Relaxed surfaces of Sc6CuAl3 (C2/m)

Miller indices refer to the conventional cell with roughly a = 10.7 Å, b = 10.7 Å, c = 6.9 Å, beta = 90.3°. A slab's termination, or an adsorbate's site, needn't be the most stable one. Unless it was free, the lattice is the bulk crystal's, which may come from another functional.

A (112) slab (24 Al, 8 Cu and 48 Sc atoms), relaxed in r2SCAN:
80
Lattice="7.6661 0 0 0.1109 16.8295 0 0 0 27.8099" pbc="T T F"
Sc 7.663 1.302 7.647
Al 4.891 2.441 7.561
Sc 6.709 4.504 8.138
Al 2.974 0.715 8.225
Sc 6.413 12.536 8.29
Al 6.842 15.35 8.395
Sc 2.32 3.465 8.498
Sc 2.579 11.672 8.765
Sc 3.917 14.659 9.012
Sc 3.979 6.2 9.248
Cu 0.943 13.721 9.329
Cu 6.648 7.104 9.372
Sc 5.069 9.385 9.572
Al 1.064 5.671 9.785
Sc 5.459 0.625 9.879
Sc 1.553 8.478 9.871
Al 4.821 3.534 10.092
Sc 1.269 16.445 10.173
Sc 0.063 2.787 10.631
Al 4.853 12.159 10.584
Al 2.92 1.815 10.842
Sc 7.717 11.175 10.778
Sc 6.541 14.414 11.148
Sc 6.295 5.566 11.431
Al 2.96 10.461 11.385
Sc 2.374 13.336 11.541
Al 6.839 8.435 11.558
Sc 2.676 4.626 11.871
Cu 1.046 6.799 12.238
Sc 3.879 7.703 12.173
Cu 6.752 0.271 12.311
Sc 3.898 16.116 12.287
Sc 5.085 2.351 12.801
Sc 5.473 10.456 13.047
Al 1.01 15.422 12.967
Al 4.843 13.332 13.191
Sc 1.505 1.368 13.292
Sc 1.178 9.429 13.448
Al 4.839 5.196 13.862
Al 2.938 11.633 13.948
Sc 7.739 12.674 13.857
Sc 0.038 4.155 13.953
Sc 6.599 7.4 14.362
Sc 6.272 15.462 14.518
Al 2.934 3.498 14.619
Al 6.768 1.408 14.843
Sc 2.304 6.373 14.763
Sc 2.692 14.478 15.01
Sc 3.88 0.713 15.524
Cu 1.026 16.559 15.499
Sc 3.898 9.126 15.637
Cu 6.731 10.03 15.572
Sc 5.101 12.202 15.939
Sc 5.403 3.493 16.269
Al 0.938 8.394 16.252
Al 4.817 6.368 16.425
Sc 1.482 11.263 16.379
Sc 1.236 2.416 16.662
Sc 0.06 5.655 17.033
Al 4.857 15.014 16.967
Al 2.925 4.67 17.226
Sc 7.714 14.042 17.178
Sc 6.508 0.384 17.637
Al 2.957 13.295 17.718
Sc 6.224 8.351 17.939
Sc 2.318 16.203 17.931
Al 6.713 11.158 18.025
Sc 2.707 7.444 18.238
Cu 1.129 9.725 18.439
Cu 6.834 3.107 18.482
Sc 3.799 10.628 18.562
Sc 3.86 2.17 18.798
Sc 5.199 5.157 19.045
Sc 5.458 13.364 19.312
Al 0.935 1.479 19.415
Sc 1.364 4.293 19.52
Al 4.803 16.114 19.585
Sc 1.068 12.325 19.672
Al 2.886 14.388 20.249
Sc 0.114 15.527 20.163

A (130) slab (18 Al, 6 Cu and 36 Sc atoms, net moment 0.3 μB), relaxed in r2SCAN with the first 25 atoms held:
60
Lattice="7.0134 0 0 -0.1102 17.1071 0 0 0 25.3356" pbc="T T F"
Sc 1.713 3.415 10.658
Sc 5.27 3.437 10.691
Sc 3.472 6.355 10.888
Sc 0.005 0.679 11.01
Sc 6.886 10.378 11.222
Sc 3.528 9.836 11.398
Al 2.032 12.383 11.944
Al 4.839 12.426 11.927
Al 1.329 8.088 11.985
Cu 5.627 8.065 11.992
Sc 1.652 15.402 12.421
Sc 5.19 15.409 12.367
Al 4.92 1.321 12.843
Cu 1.324 5.639 12.795
Al 5.623 5.616 12.802
Al 2.113 1.278 12.86
Sc 3.423 3.868 13.389
Sc 0.066 3.326 13.565
Sc -0.067 13.025 13.777
Sc 3.48 7.349 13.899
Sc 1.682 10.267 14.096
Sc 5.239 10.289 14.129
Sc 3.441 13.207 14.326
Sc -0.026 7.531 14.448
Sc 6.965 0.123 14.659
Sc 3.293 16.577 7.7
Sc 3.422 2.876 7.988
Sc 6.922 3.607 8
Al 1.154 1.109 8.428
Al 2.121 5.462 8.481
Al 4.751 5.478 8.469
Cu 5.53 1.256 8.694
Sc 1.799 8.439 9.158
Sc 5.2 8.44 9.208
Al 5.666 15.91 9.251
Al 2.092 11.478 9.405
Al 4.799 11.471 9.389
Cu 1.297 15.92 9.531
Sc 3.44 14.066 9.895
Sc -0.014 13.531 10.073
Sc -0.028 6.101 10.33
Sc 3.498 0.493 10.447
Sc 3.476 16.684 14.815
Al 2.175 2.164 15.437
Al 4.875 2.188 15.422
Al 1.284 14.908 15.416
Cu 5.624 14.918 15.505
Sc 1.698 5.196 15.672
Sc 5.239 5.19 15.681
Cu 1.294 12.442 16.168
Al 5.545 12.452 16.221
Al 2.158 8.193 16.32
Al 4.817 8.254 16.3
Sc 0.023 10.147 16.838
Sc 3.352 10.8 16.83
Sc 0.021 2.678 17.118
Sc 3.452 14.266 17.275
Sc 1.567 17.007 17.377
Sc 5.287 16.988 17.355
Sc 0.032 14.167 17.84

A (312) slab (30 Al, 10 Cu and 60 Sc atoms), relaxed in r2SCAN:
100
Lattice="10.3615 0 0 4.6114 16.1906 0 0 0 27.1879" pbc="T T F"
Sc 5.279 3.522 7.805
Al 2.753 0.68 8.222
Sc 8.293 5.091 8.297
Sc 3.054 5.937 8.409
Cu 13.545 12.706 8.379
Al 11.035 4.422 8.505
Sc 10.676 12.629 8.451
Al 4.455 8.476 8.633
Sc 7.468 8.626 8.619
Al 7.762 2.276 8.666
Al 8.651 14.629 8.733
Sc 10.546 7.419 8.811
Sc 5.589 14.325 8.801
Sc 12.79 15.476 8.815
Sc 12.537 10.173 9.141
Sc 10.509 1.587 9.185
Al 5.835 6.236 9.158
Cu 9.69 10.109 9.404
Sc 5.357 0.934 9.453
Sc 2.992 3.029 9.896
Sc 5.329 11.02 9.905
Cu 9.202 3.684 10.438
Sc 8.199 12.399 10.487
Al 2.555 7.762 10.59
Sc 6.257 3.833 10.736
Sc 13.382 13.089 10.807
Sc 8.251 6.654 11.033
Sc 7.373 15.951 11.033
Al 10.88 11.633 11.098
Sc 10.507 14.556 11.142
Al 14.781 15.668 11.109
Sc 11.314 5.259 11.203
Al 3.991 5.571 11.17
Al 7.788 9.653 11.181
Sc 5.369 8.144 11.433
Sc 7.934 1.211 11.49
Sc 10.53 8.867 11.698
Al 5.824 13.479 11.66
Cu 4.885 1.291 12.006
Sc 3.012 10.212 12.314
Sc 0.734 2.068 12.393
Cu 9.078 10.985 12.97
Sc 3.574 3.443 13.066
Al 12.878 14.975 13.05
Sc 8.75 4.168 13.187
Sc 6.175 11.053 13.223
Sc 2.779 7.05 13.436
Al 6.354 2.711 13.475
Al 10.11 6.735 13.539
Sc 5.869 5.757 13.601
Al 3.93 12.792 13.649
Sc 8.171 13.77 13.587
Al 3.074 0.626 13.713
Sc 11.261 12.478 13.752
Sc 7.865 8.475 13.964
Sc 5.29 15.36 14.001
Al 11.523 4.553 14.138
Sc 10.466 16.084 14.121
Cu 4.962 8.543 14.218
Sc 8.695 1.269 14.795
Sc 11.028 9.315 14.874
Cu 4.543 2.046 15.182
Al 8.216 6.048 15.527
Sc 3.51 10.661 15.49
Sc 1.495 2.126 15.699
Sc 8.67 11.384 15.755
Sc 3.533 4.971 16.046
Al 6.252 9.874 16.006
Al 10.048 13.957 16.018
Sc 13.087 14.269 15.985
Al 9.62 3.859 16.079
Al 3.16 7.895 16.09
Sc 6.667 3.576 16.155
Sc 5.789 12.873 16.155
Sc 11.02 6.438 16.381
Sc 7.783 15.694 16.452
Al 11.484 11.765 16.597
Sc 5.841 7.128 16.701
Cu 4.838 15.843 16.751
Sc 6.437 0.308 17.292
Sc 8.711 8.508 17.282
Sc 4.071 2.403 17.736
Cu 4.35 9.419 17.784
Sc 9.281 1.75 18.003
Sc 11.864 9.354 18.047
Al 8.205 13.291 18.03
Sc 1.25 4.051 18.373
Sc 8.45 5.204 18.387
Sc 3.494 12.108 18.377
Al 1.667 1.061 18.522
Al 5.389 4.898 18.455
Sc 6.572 10.901 18.569
Al 9.585 11.052 18.555
Sc 3.364 6.9 18.737
Al 13.366 15.106 18.683
Cu 10.856 6.821 18.809
Sc 10.986 13.59 18.779
Sc 5.747 14.435 18.891
Al 6.676 2.657 18.966
Sc 8.761 16.006 19.382
